Relaxed point defects in V12Al3C8 (P63/mcm)

Each is one defect in a periodic cell, named by the atoms that it adds and removes. Nearby atoms may have rearranged, and its site needn't be the most stable one. Unless it was free, the lattice is the bulk crystal's, which may come from another functional.

Si in place of one C atom (Al18C47SiV72), relaxed in PBEsol:
138
Lattice="-7.511 -4.3365 0 7.511 -4.3365 0 0 0 22.4679" pbc="T T T"
C 0.001 -5.783 0.009
C -5.008 -2.892 0.009
C 0.001 -2.89 0.009
C 5.007 -2.89 0.011
C -2.504 -1.446 0.011
C 2.503 -1.444 0.009
V -0.885 -7.14 1.232
V -3.389 -5.869 1.231
V 1.618 -5.87 1.231
V -5.741 -4.336 1.231
V -0.734 -4.336 1.232
V 4.274 -4.336 1.232
V -3.389 -2.804 1.231
V 1.618 -2.803 1.231
V -0.885 -1.533 1.232
C 0.833 -7.23 2.392
C -1.671 -5.779 2.392
C 3.336 -5.78 2.392
C -4.17 -4.336 2.392
C 0.838 -4.336 2.392
C 5.845 -4.336 2.392
C -1.671 -2.894 2.392
C 3.336 -2.893 2.392
C 0.833 -1.443 2.392
V -2.504 -4.336 3.429
V 2.503 -4.336 3.429
V 0 0 3.429
V 0 -5.782 3.503
V -5.008 -2.891 3.503
V 0 -2.891 3.503
V 5.007 -2.891 3.503
V -2.504 -1.446 3.503
V 2.503 -1.445 3.503
Al -0.824 -7.248 5.607
Al -3.328 -5.763 5.607
Al 1.681 -5.763 5.607
Al -5.864 -4.336 5.608
Al -0.858 -4.336 5.608
Al 4.15 -4.336 5.606
Al -3.328 -2.91 5.607
Al 1.681 -2.91 5.607
Al -0.824 -1.425 5.607
V -0.001 -5.784 7.709
V 5.006 -5.78 7.712
V -5.007 -2.891 7.713
V -0.001 -2.889 7.709
V 5.006 -2.893 7.712
V 2.504 -1.445 7.713
V -2.506 -4.336 7.785
V 2.505 -4.336 7.785
V 0.001 0 7.789
C 0.834 -7.229 8.824
C -1.673 -5.782 8.818
C 3.337 -5.779 8.824
C -4.17 -4.336 8.825
C 0.835 -4.336 8.817
C 5.846 -4.336 8.827
C -1.673 -2.891 8.818
C 3.337 -2.894 8.824
C 0.834 -1.444 8.824
V -0.886 -7.137 9.984
V -3.384 -5.871 9.987
V 1.625 -5.862 9.977
V -5.737 -4.336 9.989
V -0.74 -4.336 9.974
V 4.275 -4.336 9.99
V -3.384 -2.802 9.987
V 1.625 -2.81 9.977
V -0.886 -1.536 9.984
C 2.507 -7.215 11.208
C -0.014 -5.753 11.195
C 5.009 -5.778 11.215
C -0.014 -2.92 11.195
C 5.009 -2.895 11.215
C 2.507 -1.458 11.208
V -4.143 -4.336 12.349
V 0.858 -7.04 12.379
V -1.627 -5.866 12.442
V 3.393 -5.864 12.443
V 5.731 -4.336 12.445
V -1.627 -2.807 12.442
V 3.393 -2.809 12.443
V 0.858 -1.633 12.379
V 0.731 -4.336 12.452
C -0.844 -7.216 13.61
C -3.322 -5.786 13.613
C 1.674 -5.758 13.615
C -0.838 -4.336 13.616
C 4.17 -4.336 13.615
C -3.322 -2.887 13.613
C 1.674 -2.915 13.615
C -0.844 -1.457 13.61
Si -5.855 -4.336 13.735
V -0.003 -5.776 14.732
V 5.003 -5.777 14.741
V -2.495 -4.336 14.657
V 2.514 -4.336 14.674
V -0.003 -2.897 14.732
V 5.003 -2.896 14.741
V 2.608 -7.05 14.84
V 7.281 -4.336 14.785
V 2.608 -1.623 14.84
Al 0.809 -7.228 16.868
Al -1.684 -5.769 16.862
Al 3.354 -5.725 16.91
Al -4.134 -4.336 16.865
Al 0.863 -4.336 16.862
Al 5.813 -4.336 16.914
Al -1.684 -2.904 16.862
Al 3.354 -2.948 16.91
Al 0.809 -1.445 16.868
V -2.501 -7.225 18.996
V 2.503 -7.227 18.974
V -0.003 -5.78 18.984
V -0.003 -2.893 18.984
V -2.501 -1.448 18.996
V 2.503 -1.446 18.974
V -2.502 -4.336 19.056
V 2.502 -4.336 19.066
V 7.509 -4.336 19.052
C -0.83 -7.23 20.097
C -3.339 -5.777 20.095
C 1.669 -5.782 20.094
C -5.845 -4.336 20.087
C -0.839 -4.336 20.097
C 4.169 -4.336 20.102
C -3.339 -2.896 20.095
C 1.669 -2.891 20.094
C -0.83 -1.443 20.097
V 0.885 -7.141 21.254
V -1.618 -5.868 21.258
V 3.387 -5.871 21.257
V -4.276 -4.336 21.252
V 0.733 -4.336 21.256
V 5.742 -4.336 21.26
V -1.618 -2.805 21.258
V 3.387 -2.802 21.257
V 0.885 -1.532 21.254
